Relaxed structures from a DFT study of these cases:
- tricarbonyl(trimethylenemethane)ruthenium adsorbed on a full inhibitor layer of (dimethylamino)trimethylsilane (bound by SiMe3(NMe2) + H* → SiC3H9* + C2H7N; 2.7 per nm²) on amorphous WO3 with 4.1 OH per nm² (a model of tungsten's native oxide)
- the reaction O-H* + Ru(tmm)(CO)3 → O-Ru(CO)3(tmm·H)* (Ru(tmm)(CO)3 = tricarbonyl(trimethylenemethane)ruthenium) at a full inhibitor layer of (dimethylamino)trimethylsilane (bound by SiMe3(NMe2) + H* → SiC3H9* + C2H7N; 2.7 per nm²) on amorphous WO3 with 4.1 OH per nm² (a model of tungsten's native oxide)
- tricarbonyl(trimethylenemethane)ruthenium adsorbed on a full inhibitor layer of (dimethylamino)trimethylsilane (bound by SiMe3(NMe2) + H* → SiC3H9* + C2H7N; 2.7 per nm²), less one molecule per cell, on amorphous WO3 with 4.1 OH per nm² (a model of tungsten's native oxide)
- the reaction Ru(tmm)(CO)3 → Ru(tmm)(CO)2* + CO (Ru(tmm)(CO)3 = tricarbonyl(trimethylenemethane)ruthenium) at a full inhibitor layer of (dimethylamino)trimethylsilane (bound by SiMe3(NMe2) + H* → SiC3H9* + C2H7N; 2.7 per nm²), less one molecule per cell, on amorphous WO3 with 4.1 OH per nm² (a model of tungsten's native oxide)
- the reaction O-H* + Ru(tmm)(CO)3 → O-Ru(CO)3(tmm·H)* (Ru(tmm)(CO)3 = tricarbonyl(trimethylenemethane)ruthenium) at a full inhibitor layer of (dimethylamino)trimethylsilane (bound by SiMe3(NMe2) + H* → SiC3H9* + C2H7N; 2.7 per nm²), less one molecule per cell, on amorphous WO3 with 4.1 OH per nm² (a model of tungsten's native oxide)

They can include metastable forms and reference structures, such as a clean host or a free molecule. Learned potentials proposed many of the starting structures, and made any amorphous part.

A slab (C18H44O77RuSi4W24), relaxed in r2SCAN+rVV10 with the first 41 atoms held:
168
Lattice="13 0 0 -6.5 11.2583 0 0 0 32.5" pbc="T T F"
O 9.265 6.312 6
O 4.03 7.802 6.834
O 5.083 1.396 6.901
O 6.802 7.093 6.996
W 8.525 6.497 7.505
O 9.619 2.319 7.848
W 5.19 7.299 7.954
O -4.59 11.031 8.09
O 8.461 4.839 8.161
O -3.351 7.589 8.39
W 5.209 1.922 8.495
O -0.436 8.037 8.541
O 4.078 3.421 8.591
O 6.772 2.964 8.651
O 0 2.267 8.779
O 4.562 5.848 8.786
O 1.914 5.646 9.039
W 8.707 3.062 9.056
O 5.324 8.605 9.173
O 6.236 0.538 9.312
O -2.498 9.727 9.434
O 3.776 1.086 9.534
O 7.17 6.813 9.628
W -1.751 8.041 9.59
W 3.143 4.679 9.686
W -3.952 10.958 9.659
O -5.116 9.355 10.006
O -2.032 6.262 10.066
O 8.383 1.628 10.191
O 9.856 3.882 10.182
O 2.038 3.284 10.321
W 0.402 2.379 10.408
O 1.269 0.734 10.642
W 6.707 8.163 10.662
O -0.513 4.042 10.75
W 7.045 0.512 11.014
O 11.819 1.503 11.228
O 2.555 7.682 11.188
O 1.342 10.29 11.179
O 3.686 5.254 11.291
O -0.996 8.367 11.286
O 5.711 9.839 11.391
W -1.948 4.92 11.464
O 5.274 7.293 11.621
O 5.378 0.152 11.751
O -3.503 10.387 11.792
O 9.203 5.709 11.987
W 11.586 0.001 12.217
O 7.728 7.91 12.211
W 3.578 7.05 12.374
O 7.239 1.676 12.489
O -1.018 6.094 12.45
O 3.23 1.671 12.619
O 3.428 11.028 12.659
O 10.612 3.749 12.807
W 3.896 0.143 12.945
O 0.584 2.826 12.89
W -0.774 8.136 13.189
W 8.728 6.779 13.336
O -2.735 7.698 13.29
O 0.999 8.754 13.279
O 2.298 6.034 13.424
O 3.607 8.479 13.55
O -1.393 9.67 13.734
O 12.481 0.132 13.752
O 7.169 5.946 14.007
O 4.556 5.867 14.061
O 5.316 0.955 14.215
W 6.805 1.942 14.317
O 6.094 3.533 14.265
W 2.27 9.721 14.349
O 7.941 0.032 14.419
O 8.646 2.845 14.367
W 0.724 3.208 14.582
O 9.63 5.474 14.558
O -3.66 10.897 14.553
O 2.629 3.403 14.652
W 10.124 3.749 14.782
O -0.526 7.208 14.78
O -0.99 3.937 14.865
H -0.066 6.347 14.934
O -4.621 8.088 14.941
W 2.942 5.246 15.043
O 10.81 1.768 15.176
O 4 10.416 15.324
O 1.043 4.974 15.393
W 5.978 5.514 15.405
O 0.417 1.738 15.574
W -4.553 9.73 15.622
W 11.767 0.369 15.663
O 1.805 9.038 15.829
O 6.767 10.317 15.923
O 4.388 4.629 16.096
O 7.022 1.863 16.199
O 2.728 6.595 16.27
O 5.957 6.987 16.259
H -0.467 10.145 16.295
H 7.189 3.594 16.536
O 9.916 3.843 16.613
O 7.094 4.571 16.57
H -1.833 11.222 16.59
H -2.377 6.842 16.748
C -0.928 10.804 17.033
O -3.786 9.656 17.144
H 8.974 6.698 17.366
H -0.126 6.863 17.351
O 11.743 0.503 17.495
Si 6.695 0.918 17.548
H 2.264 10.848 17.525
H -0.308 4.534 17.588
C -2.974 6.515 17.603
H 1.53 1.244 17.834
H 0.452 8.45 17.83
Si 2.294 6.82 17.885
H 3.54 8.941 17.949
H -1.232 10.2 17.89
Si 10.266 4.722 18.002
C 0.536 7.385 18.041
H 6.085 9.043 18.039
C 8.323 0.316 18.21
H 9.032 1.136 18.337
H 4.922 2.466 18.27
H 1.967 4.369 18.25
C -0.981 4.233 18.394
H -0.927 3.145 18.485
H -2.708 7.148 18.454
H 4.492 7.603 18.599
C 3.496 8.045 18.571
C 5.829 2.063 18.731
H 3.597 4.878 18.709
C 2.544 5.168 18.722
Si 12.59 0.103 18.917
C 1.183 1.093 18.862
C 6.46 9.541 18.933
H 6.454 2.905 19.034
H 7.538 9.373 18.977
H 8.082 4.498 19.1
H 0.178 7.204 19.058
H 1.687 11.081 19.177
H 2.048 0.492 19.266
H 1.111 2.081 19.314
C 9.1 4.19 19.346
H -0.62 4.678 19.324
H 9.107 3.111 19.508
H 5.532 1.52 19.631
H 3.22 8.342 19.587
H 2.22 5.241 19.764
H 6.003 9.062 19.799
H 10.503 0.099 20.195
H 11.242 1.704 20.249
C 11.452 0.633 20.283
H 9.376 4.671 20.289
O -1.696 10.139 20.538
H 3.056 3.272 20.627
C -2.641 10.767 20.729
Ru 2.373 0.56 21.23
H 11.884 0.403 21.257
C 3.409 2.565 21.368
H 4.481 2.5 21.492
H 0.73 2.887 21.53
C -5.169 10.348 21.772
C 1.165 2.179 22.229
O 7.251 9.474 22.247
C 2.57 2.212 22.46
H 0.513 1.826 23.018
C 3.05 1.065 23.2
H 4.119 0.953 23.341
H 2.433 0.665 23.995

A slab (C16H36O78RuSi3W24), relaxed in r2SCAN+rVV10 with the first 41 atoms held:
158
Lattice="13 0 0 -6.5 11.2583 0 0 0 30" pbc="T T F"
O 9.265 6.312 6
O 4.03 7.802 6.834
O 5.083 1.396 6.901
O 6.802 7.093 6.995
W 8.525 6.497 7.505
O 9.619 2.319 7.848
W 5.19 7.299 7.954
O -4.59 11.031 8.09
O 8.461 4.839 8.161
O -3.351 7.589 8.39
W 5.209 1.922 8.495
O -0.436 8.037 8.541
O 4.078 3.421 8.591
O 6.772 2.964 8.651
O 0 2.267 8.779
O 4.562 5.848 8.786
O 1.914 5.646 9.039
W 8.707 3.062 9.056
O 5.324 8.605 9.173
O 6.236 0.538 9.312
O -2.498 9.727 9.434
O 3.776 1.086 9.534
O 7.17 6.813 9.628
W -1.751 8.041 9.59
W 3.143 4.679 9.686
W -3.952 10.958 9.659
O -5.116 9.355 10.006
O -2.032 6.262 10.066
O 8.383 1.628 10.191
O 9.856 3.882 10.182
O 2.038 3.284 10.321
W 0.402 2.379 10.408
O 1.269 0.734 10.642
W 6.707 8.163 10.662
O -0.513 4.042 10.75
W 7.045 0.512 11.014
O 11.819 1.503 11.228
O 2.555 7.682 11.188
O 1.342 10.29 11.179
O 3.686 5.254 11.291
O -0.996 8.367 11.286
O 5.694 9.82 11.339
W -1.938 4.933 11.451
O 5.27 7.284 11.631
O 5.366 0.196 11.744
O -3.504 10.391 11.784
O 9.234 5.737 11.989
O 7.734 7.873 12.196
W 5.124 11.237 12.222
O -1.009 6.106 12.439
W 3.582 7.046 12.367
O 7.262 1.65 12.517
O 3.218 1.671 12.665
O 3.473 10.989 12.71
O 10.609 3.756 12.79
O 0.645 2.843 12.87
W 3.883 0.134 12.954
W -0.717 8.156 13.17
W 8.758 6.785 13.351
O -2.724 7.715 13.378
O 1.003 8.642 13.375
O 2.386 6.001 13.48
O 3.597 8.447 13.574
O 12.599 0.011 13.685
O -1.353 9.702 13.658
O 7.249 5.858 14.028
O 4.66 5.865 14.122
O 5.301 0.934 14.236
W 6.803 1.882 14.341
O 6.105 3.485 14.308
O 8.624 2.88 14.42
O 1.423 11.241 14.422
W 2.397 9.757 14.459
W 0.726 3.257 14.55
O 9.701 5.479 14.576
O -3.677 10.871 14.553
W 10.161 3.699 14.732
O 10.905 1.809 14.804
O 2.614 3.492 14.758
O -0.901 4.072 14.797
O -0.621 7.133 14.819
O 8.205 8.169 14.843
H -1.41 6.577 14.927
W 3.109 5.293 15.105
H 0.505 5.837 15.328
O 3.975 10.466 15.345
O 0.415 1.785 15.499
O 1.111 5.075 15.504
W 6.121 5.425 15.454
W -4.65 9.763 15.619
W 11.768 0.485 15.698
O 1.831 9.013 15.874
O 4.498 4.587 16.145
O 6.721 10.442 16.087
O 7.047 1.778 16.218
O 2.91 6.639 16.317
O 6.132 6.885 16.326
H -0.42 10.08 16.323
H 7.293 3.475 16.557
O 10.13 3.754 16.574
O 7.223 4.457 16.601
H -1.825 11.12 16.584
H -2.212 6.816 17.027
C -0.918 10.729 17.046
O -3.8 9.515 17.071
O 11.452 0.901 17.321
O 2.517 1.53 17.408
H 0.288 7.291 17.397
H 9.121 6.475 17.498
Si 6.682 0.855 17.583
H -0.012 4.764 17.628
H 3.863 9.155 17.663
H 2.195 10.703 17.694
C -2.834 6.333 17.783
H -1.221 10.111 17.894
Si -2.453 4.528 18.011
Si 2.688 7.007 17.966
H 4.959 2.509 18.206
H -0.433 3.126 18.153
C 8.289 0.26 18.294
H 9.036 1.055 18.317
C -0.647 4.187 18.301
C 0.922 7.531 18.252
H 4.946 7.921 18.306
C 3.933 8.322 18.364
H 0.857 8.61 18.393
C 2.275 1.131 18.456
H 2.399 4.608 18.554
C 5.8 2.037 18.722
H 4.089 5.097 18.73
H -2.667 6.878 18.717
H 6.434 10.341 18.666
C 3.057 5.421 18.876
H 6.458 2.829 19.084
H 8.448 3.882 19.125
H 0.509 7.039 19.136
H -0.368 4.444 19.327
H 1.655 11.149 19.315
C 9.509 3.796 19.362
H 3.769 8.716 19.371
H -0.729 1.279 19.505
H 9.747 2.744 19.533
H 5.408 1.509 19.596
C 6.909 10.143 19.618
H 7.254 9.129 19.781
H 2.895 5.565 19.948
Ru 1.919 0.44 20.197
C -3.079 10.52 20.23
H 9.687 4.334 20.297
O -2.208 9.777 20.282
C -0.231 1.057 20.44
C 6.554 10.947 20.745
C 2.7 1.906 21.145
H -0.391 1.749 21.258
O 3.137 2.793 21.723
C -5.656 10.739 21.918
H -5.31 9.738 22.144
H 0.702 0.138 22.766

A slab (C16H36O78RuSi3W24), relaxed in r2SCAN+rVV10 with the first 41 atoms held:
158
Lattice="13 0 0 -6.5 11.2583 0 0 0 30" pbc="T T F"
O 9.265 6.312 6
O 4.03 7.802 6.834
O 5.083 1.396 6.901
O 6.802 7.093 6.995
W 8.525 6.497 7.505
O 9.619 2.319 7.848
W 5.19 7.299 7.954
O -4.59 11.031 8.09
O 8.461 4.839 8.161
O -3.351 7.589 8.39
W 5.209 1.922 8.495
O -0.436 8.037 8.541
O 4.078 3.421 8.591
O 6.772 2.964 8.651
O 0 2.267 8.779
O 4.562 5.848 8.786
O 1.914 5.646 9.039
W 8.707 3.062 9.056
O 5.324 8.605 9.173
O 6.236 0.538 9.312
O -2.498 9.727 9.434
O 3.776 1.086 9.534
O 7.17 6.813 9.628
W -1.751 8.041 9.59
W 3.143 4.679 9.686
W -3.952 10.958 9.659
O -5.116 9.355 10.006
O -2.032 6.262 10.066
O 8.383 1.628 10.191
O 9.856 3.882 10.182
O 2.038 3.284 10.321
W 0.402 2.379 10.408
O 1.269 0.734 10.642
W 6.707 8.163 10.662
O -0.513 4.042 10.75
W 7.045 0.512 11.014
O 11.819 1.503 11.228
O 2.555 7.682 11.188
O 1.342 10.29 11.179
O 3.686 5.254 11.291
O -0.996 8.367 11.286
O 5.698 9.82 11.347
W -1.938 4.933 11.451
O 5.269 7.285 11.632
O 5.366 0.193 11.741
O -3.506 10.393 11.783
O 9.232 5.734 11.983
O 7.735 7.868 12.191
W 5.126 11.24 12.228
O -1.01 6.107 12.439
W 3.582 7.046 12.367
O 7.257 1.648 12.518
O 3.224 1.679 12.654
O 3.474 10.992 12.716
O 10.609 3.756 12.792
W 3.883 0.14 12.948
O 0.64 2.841 12.878
W -0.718 8.159 13.17
W 8.759 6.78 13.348
O -2.726 7.713 13.379
O 1.001 8.647 13.376
O 2.383 6.001 13.481
O 3.594 8.447 13.575
O 12.595 0.019 13.694
O -1.36 9.702 13.659
O 7.245 5.857 14.026
O 4.655 5.865 14.121
O 5.298 0.932 14.237
W 6.801 1.881 14.343
O 6.101 3.483 14.31
O 8.62 2.876 14.415
O 1.423 11.242 14.426
W 2.401 9.76 14.464
O -3.687 10.886 14.543
W 0.72 3.257 14.558
O 9.696 5.479 14.571
W 10.155 3.695 14.734
O 10.899 1.812 14.831
O 2.608 3.492 14.766
O -0.908 4.072 14.805
O -0.621 7.133 14.818
O 8.186 8.181 14.819
H -1.41 6.576 14.924
W 3.104 5.293 15.105
H 0.501 5.843 15.321
O 3.973 10.468 15.358
O 0.41 1.787 15.513
O 1.105 5.079 15.503
W 6.118 5.429 15.452
W -4.657 9.769 15.599
W 11.767 0.487 15.723
O 1.827 9.009 15.873
O 4.494 4.589 16.144
O 6.721 10.44 16.094
O 7.042 1.777 16.221
O 2.906 6.639 16.321
O 6.128 6.889 16.323
H -0.445 10.062 16.342
H 7.287 3.479 16.561
O 10.103 3.77 16.572
O 7.216 4.461 16.602
H -1.836 11.12 16.613
H -2.205 6.848 17.003
O -3.792 9.502 17.041
C -0.925 10.726 17.064
O 11.456 0.895 17.345
H 9.112 6.522 17.436
O 2.466 1.426 17.481
H 0.252 7.147 17.498
Si 6.684 0.852 17.586
H -0.062 4.717 17.576
C -2.85 6.372 17.745
H 3.885 9.124 17.693
H 2.209 10.713 17.669
H -1.222 10.123 17.926
Si -2.496 4.565 18.005
Si 2.684 6.986 17.972
H 4.962 2.5 18.213
H -0.517 3.129 18.219
C 8.292 0.25 18.289
H 9.035 1.047 18.344
C -0.696 4.204 18.3
C 0.926 7.525 18.268
H 0.845 8.612 18.253
H 4.942 7.886 18.374
C 3.929 8.291 18.398
C 2.135 1.118 18.535
H 2.361 4.587 18.529
C 5.793 2.017 18.734
H 4.057 5.049 18.712
H -2.705 6.917 18.683
H 7.43 9.522 18.751
C 3.03 5.386 18.863
H 6.446 2.797 19.129
H 8.373 4.048 19.109
H 0.575 7.158 19.236
C 9.425 3.882 19.347
H -0.394 4.524 19.301
H -3.193 9.68 19.349
H 1.653 11.107 19.298
H 3.73 8.687 19.398
H 9.594 2.817 19.505
H 5.381 1.467 19.584
C 7.183 9.862 19.748
H 2.87 5.516 19.937
H 6.137 9.823 20.025
Ru 1.668 0.545 20.296
H 9.641 4.392 20.29
C -3.481 10.012 20.338
C 0.029 1.503 20.527
O -0.979 2.008 20.725
C -4.825 9.778 20.772
H -2.699 10.072 21.086
C 2.812 1.777 21.207
O 3.505 2.492 21.773
C -5.176 10.403 22.01
H 6.794 10.36 22.342
H -4.428 10.474 22.79

A slab (C16H36O78RuSi3W24), relaxed in r2SCAN+rVV10 with the first 41 atoms held:
158
Lattice="13 0 0 -6.5 11.2583 0 0 0 30" pbc="T T F"
O 9.265 6.312 6
O 4.03 7.802 6.834
O 5.083 1.396 6.901
O 6.802 7.093 6.995
W 8.525 6.497 7.505
O 9.619 2.319 7.848
W 5.19 7.299 7.954
O -4.59 11.031 8.09
O 8.461 4.839 8.161
O -3.351 7.589 8.39
W 5.209 1.922 8.495
O -0.436 8.037 8.541
O 4.078 3.421 8.591
O 6.772 2.964 8.651
O 0 2.267 8.779
O 4.562 5.848 8.786
O 1.914 5.646 9.039
W 8.707 3.062 9.056
O 5.324 8.605 9.173
O 6.236 0.538 9.312
O -2.498 9.727 9.434
O 3.776 1.086 9.534
O 7.17 6.813 9.628
W -1.751 8.041 9.59
W 3.143 4.679 9.686
W -3.952 10.958 9.659
O -5.116 9.355 10.006
O -2.032 6.262 10.066
O 8.383 1.628 10.191
O 9.856 3.882 10.182
O 2.038 3.284 10.321
W 0.402 2.379 10.408
O 1.269 0.734 10.642
W 6.707 8.163 10.662
O -0.513 4.042 10.75
W 7.045 0.512 11.014
O 11.819 1.503 11.228
O 2.555 7.682 11.188
O 1.342 10.29 11.179
O 3.686 5.254 11.291
O -0.996 8.367 11.286
O 5.693 9.819 11.336
W -1.938 4.933 11.45
O 5.27 7.283 11.631
O 5.367 0.195 11.743
O -3.504 10.39 11.784
O 9.233 5.737 11.986
O 7.733 7.874 12.197
W 5.124 11.237 12.219
O -1.009 6.106 12.438
W 3.582 7.045 12.367
O 7.262 1.65 12.517
O 3.22 1.671 12.664
O 3.472 10.992 12.707
O 10.607 3.755 12.788
O 0.646 2.839 12.859
W 3.884 0.133 12.954
W -0.714 8.157 13.169
W 8.761 6.785 13.348
O -2.722 7.716 13.373
O 1.006 8.647 13.366
O 2.383 6.008 13.49
O 3.602 8.45 13.568
O 12.598 0.011 13.683
O -1.351 9.702 13.66
O 7.249 5.859 14.026
O 4.657 5.868 14.124
O 5.302 0.935 14.236
W 6.805 1.883 14.342
O 6.107 3.486 14.307
O 8.625 2.88 14.42
W 2.398 9.758 14.45
O 1.424 11.243 14.421
W 0.727 3.254 14.54
O 9.702 5.479 14.572
O -3.675 10.873 14.554
O 2.614 3.494 14.746
W 10.163 3.698 14.729
O 10.906 1.811 14.807
O -0.898 4.073 14.787
O -0.616 7.135 14.814
O 8.21 8.166 14.844
H -1.403 6.575 14.921
W 3.107 5.293 15.111
O 3.975 10.467 15.341
W 6.121 5.427 15.449
H 0.508 5.828 15.358
O 0.418 1.783 15.49
O 1.112 5.063 15.523
W -4.648 9.762 15.617
W 11.769 0.483 15.696
O 1.833 9.006 15.86
O 4.498 4.581 16.14
O 6.722 10.44 16.081
O 7.05 1.779 16.219
O 2.909 6.63 16.335
O 6.13 6.885 16.325
H -0.456 10.109 16.271
H 7.292 3.478 16.558
O 10.132 3.76 16.571
O 7.221 4.46 16.599
H -1.85 11.141 16.602
H -2.034 6.809 17.006
C -0.932 10.735 17.029
O -3.801 9.518 17.071
O 11.454 0.892 17.321
H -3.744 6.553 17.372
O 2.457 1.554 17.484
Si 6.683 0.845 17.577
H -0.017 4.453 17.602
H 2.203 10.701 17.644
C -2.727 6.365 17.724
H 3.861 9.154 17.653
H 0.273 6.76 17.871
H -1.213 10.094 17.866
Si -2.462 4.546 18.005
Si 2.731 6.987 17.992
H 0.733 8.457 17.972
H 4.973 2.502 18.224
C 8.28 0.219 18.283
C 0.969 7.459 18.338
H 4.971 7.946 18.299
H 9.026 1.01 18.377
H -0.592 3.008 18.441
C -0.697 4.093 18.376
C 3.952 8.33 18.363
C 2.227 1.113 18.517
H 2.49 4.586 18.593
H 6.518 10.187 18.625
C 5.814 2.022 18.731
H 4.178 5.094 18.712
H -2.596 6.913 18.662
C 3.148 5.408 18.891
H 6.482 2.807 19.093
H 8.357 4.155 19.067
C 9.392 3.929 19.328
H -0.376 4.526 19.327
H 1.619 11.04 19.273
H 0.789 7.429 19.416
H 3.793 8.733 19.367
H 12.205 1.036 19.546
H 9.489 2.855 19.489
H 5.425 1.491 19.604
C 6.996 9.978 19.574
H 7.403 8.981 19.696
H 3.022 5.552 19.968
Ru 1.899 0.34 20.231
C -3.031 10.513 20.246
H 9.616 4.429 20.274
O -2.119 9.821 20.285
C -0.289 0.809 20.476
C 6.581 10.71 20.729
C 2.578 1.816 21.242
H -0.5 1.456 21.319
O 2.956 2.707 21.853
C -5.625 10.504 21.9
H -5.218 9.519 22.088
H -5.816 11.115 22.774

A slab (C9H30O75Si3W24), relaxed in r2SCAN+rVV10 with the first 41 atoms held:
141
Lattice="13 0 0 -6.5 11.2583 0 0 0 27.5" pbc="T T F"
O 9.265 6.312 6
O 4.03 7.802 6.834
O 5.083 1.396 6.901
O 6.802 7.093 6.995
W 8.525 6.497 7.505
O 9.619 2.319 7.848
W 5.19 7.299 7.954
O -4.59 11.031 8.09
O 8.461 4.839 8.161
O -3.351 7.589 8.39
W 5.209 1.922 8.495
O -0.436 8.037 8.541
O 4.078 3.421 8.591
O 6.772 2.964 8.651
O 0 2.267 8.779
O 4.562 5.848 8.786
O 1.914 5.646 9.039
W 8.707 3.062 9.056
O 5.324 8.605 9.173
O 6.236 0.538 9.312
O -2.498 9.727 9.434
O 3.776 1.086 9.534
O 7.17 6.813 9.628
W -1.751 8.041 9.59
W 3.143 4.679 9.686
W -3.952 10.958 9.659
O -5.116 9.355 10.006
O -2.032 6.262 10.066
O 8.383 1.628 10.191
O 9.856 3.882 10.182
O 2.038 3.284 10.321
W 0.402 2.379 10.407
O 1.269 0.734 10.642
W 6.707 8.163 10.662
O -0.513 4.042 10.75
W 7.045 0.512 11.014
O 11.819 1.503 11.228
O 2.555 7.682 11.188
O 1.342 10.29 11.179
O 3.686 5.254 11.291
O -0.996 8.367 11.286
O 5.7 9.82 11.346
W -1.938 4.933 11.452
O 5.269 7.285 11.632
O 5.365 0.194 11.743
O -3.505 10.387 11.783
O 9.234 5.734 11.987
O 7.733 7.872 12.197
W 5.127 11.24 12.226
O -1.008 6.107 12.439
W 3.582 7.046 12.367
O 7.256 1.656 12.512
O 3.215 1.668 12.664
O 3.475 10.988 12.713
O 10.613 3.757 12.795
O 0.633 2.838 12.894
W 3.881 0.131 12.952
W -0.716 8.157 13.169
W 8.76 6.783 13.35
O -2.723 7.713 13.374
O 1.002 8.645 13.374
O 2.38 5.998 13.478
O 3.591 8.445 13.578
O 12.602 0.027 13.687
O -1.357 9.701 13.661
O 7.245 5.858 14.022
O 4.656 5.862 14.114
O 5.297 0.934 14.235
W 6.801 1.881 14.337
O 6.103 3.486 14.306
O 8.624 2.871 14.418
O 1.419 11.246 14.415
W 2.398 9.765 14.459
W 0.718 3.257 14.573
O 9.696 5.475 14.574
O -3.686 10.872 14.551
W 10.158 3.694 14.735
O 10.916 1.815 14.812
O 2.606 3.494 14.77
O -0.906 4.081 14.816
O -0.618 7.132 14.818
H -1.404 6.569 14.92
O 8.215 8.159 14.852
W 3.104 5.298 15.103
H 0.504 5.841 15.345
O 3.97 10.474 15.345
W 6.118 5.427 15.444
O 0.428 1.789 15.542
O 1.11 5.079 15.523
W -4.658 9.761 15.616
W 11.768 0.487 15.716
O 1.824 9.026 15.875
O 4.491 4.591 16.142
O 6.709 10.434 16.076
O 7.038 1.775 16.215
O 2.918 6.659 16.301
O 6.126 6.887 16.316
H -0.409 10.039 16.386
H -1.819 11.093 16.55
H 7.287 3.478 16.55
O 10.109 3.755 16.576
O 7.216 4.459 16.596
H -2.166 6.808 17.002
O -3.809 9.544 17.072
C -0.929 10.722 17.06
O 11.432 0.898 17.331
H 9.142 6.521 17.424
H 0.318 7.327 17.367
Si 6.65 0.87 17.584
H -0.049 4.636 17.649
H 3.818 9.249 17.599
C -2.827 6.354 17.743
H 2.133 10.696 17.773
Si 2.718 7.064 17.942
H -1.27 10.146 17.924
Si -2.503 4.544 18.012
H 4.852 2.457 18.144
C 0.935 7.524 18.245
H 4.951 8.051 18.222
C 8.249 0.294 18.328
H 9.014 1.072 18.296
H -0.557 3.076 18.327
C 3.927 8.42 18.299
C -0.718 4.156 18.366
H 0.841 8.59 18.458
H 2.495 4.683 18.627
C 5.718 2.055 18.677
H 4.182 5.205 18.704
H -2.677 6.906 18.675
C 3.153 5.517 18.886
H 6.333 2.898 18.996
H 8.346 3.98 19.07
H 0.526 6.963 19.088
C 9.396 3.867 19.343
H 3.77 8.811 19.308
H -0.443 4.504 19.365
H 1.62 11.246 19.37
H 9.598 2.813 19.538
H 5.354 1.547 19.574
H 3.038 5.703 19.957
H 9.56 4.416 20.274

A slab (C16H36O78RuSi3W24), relaxed in r2SCAN+rVV10 with the first 41 atoms held:
158
Lattice="13 0 0 -6.5 11.2583 0 0 0 30" pbc="T T F"
O 9.265 6.312 6
O 4.03 7.802 6.834
O 5.083 1.396 6.901
O 6.802 7.093 6.995
W 8.525 6.497 7.505
O 9.619 2.319 7.848
W 5.19 7.299 7.954
O -4.59 11.031 8.09
O 8.461 4.839 8.161
O -3.351 7.589 8.39
W 5.209 1.922 8.495
O -0.436 8.037 8.541
O 4.078 3.421 8.591
O 6.772 2.964 8.651
O 0 2.267 8.779
O 4.562 5.848 8.786
O 1.914 5.646 9.039
W 8.707 3.062 9.056
O 5.324 8.605 9.173
O 6.236 0.538 9.312
O -2.498 9.727 9.434
O 3.776 1.086 9.534
O 7.17 6.813 9.628
W -1.751 8.041 9.59
W 3.143 4.679 9.686
W -3.952 10.958 9.659
O -5.116 9.355 10.006
O -2.032 6.262 10.066
O 8.383 1.628 10.191
O 9.856 3.882 10.182
O 2.038 3.284 10.321
W 0.402 2.379 10.408
O 1.269 0.734 10.642
W 6.707 8.163 10.662
O -0.513 4.042 10.75
W 7.045 0.512 11.014
O 11.819 1.503 11.228
O 2.555 7.682 11.188
O 1.342 10.29 11.179
O 3.686 5.254 11.291
O -0.996 8.367 11.286
O 5.657 9.821 11.251
W -1.946 4.914 11.462
O 5.291 7.289 11.63
O 5.368 0.195 11.723
O -3.498 10.406 11.778
O 9.225 5.725 12.014
O 7.769 7.905 12.211
W 5.105 11.215 12.17
O -1.02 6.091 12.441
W 3.586 7.031 12.361
O 3.221 1.718 12.564
O 7.251 1.653 12.555
O 3.453 10.966 12.664
O 0.707 2.798 12.763
O 10.56 3.746 12.807
W 3.889 0.197 12.917
W -0.732 8.156 13.161
O 0.995 8.663 13.304
W 8.743 6.787 13.352
O 2.279 6.04 13.452
O -2.697 7.656 13.45
O 3.609 8.433 13.544
O -1.378 9.7 13.636
O 6.134 11.15 13.599
O 4.562 5.797 13.959
O 7.236 5.923 14.034
O 5.264 1.025 14.181
W 6.805 1.921 14.419
W 2.357 9.739 14.369
O 1.406 11.237 14.422
W 0.771 3.19 14.452
O 6.22 3.563 14.499
O -3.684 10.952 14.512
O 10.978 1.741 14.623
O 8.684 2.795 14.638
O 9.67 5.384 14.643
O 2.66 3.48 14.695
O -0.849 4.007 14.668
W 10.224 3.662 14.788
O -0.529 7.161 14.821
O -4.711 8.167 14.909
W 3.059 5.3 15.019
H -1.364 6.744 15.078
H 0.476 5.736 15.286
O 3.964 10.409 15.254
O 0.483 1.693 15.355
W 11.764 0.401 15.543
O 1.089 4.981 15.469
W 6.042 5.716 15.482
W -4.619 9.816 15.571
O 5.656 7.338 15.834
O 1.838 8.96 15.781
H -0.374 9.704 16.008
O 6.719 10.39 15.993
O 4.497 4.755 16.131
H -1.687 10.86 16.234
O 6.866 1.61 16.272
O 2.743 6.622 16.255
O 10.53 3.565 16.654
C -0.859 10.353 16.731
O -2.689 7.005 16.811
O 7.101 5.439 16.897
O -3.814 9.689 17.071
O 11.43 0.828 17.16
Si 6.743 0.406 17.429
H 0.824 3.592 17.429
C -3.611 6.755 17.427
H 0.077 7.589 17.356
H 2.398 10.391 17.378
H -1.283 9.736 17.522
H 9.124 0.829 17.719
H 0.392 1.896 17.745
H 4.023 8.881 17.691
Si 2.431 6.994 17.868
C 1.982 11.231 17.925
C 0.205 2.925 18.026
Si -1.589 3.441 18.108
H 6.011 3.544 18.065
C 0.793 7.819 18.147
H -0.942 5.857 18.192
H 0.908 8.898 18.16
H 2.873 4.549 18.341
H 4.975 4.925 18.437
H 4.762 7.438 18.356
C 3.86 8.05 18.378
C 7.095 8.248 18.403
Ru 7.887 6.474 18.585
O 6.68 9.285 18.618
H 4.89 1.399 18.796
H 8.305 3.658 18.771
C 5.645 4.185 18.861
C -1.43 5.146 18.853
C 2.426 5.4 18.854
C 5.889 1.002 18.98
H 2.055 11.012 18.993
H 0.538 3.046 19.063
H 1.404 5.131 19.115
H 0.377 7.497 19.105
H -2.371 5.57 19.187
H 9.565 2.119 19.254
C 10.607 2.374 19.421
H 3.733 8.448 19.388
H 11.154 1.437 19.507
C 8.101 4.451 19.478
H 5.776 0.11 19.606
H 6.468 1.728 19.552
H 5.063 3.581 19.562
C 6.739 4.835 19.634
H -0.799 5.029 19.739
H 2.972 5.543 19.791
C -4.127 7.204 19.978
H 8.787 4.526 20.313
C 6.429 6.006 20.333
H 5.413 6.379 20.293
H 10.67 2.904 20.376
O -3.494 7.648 20.821
H 7.008 6.318 21.194
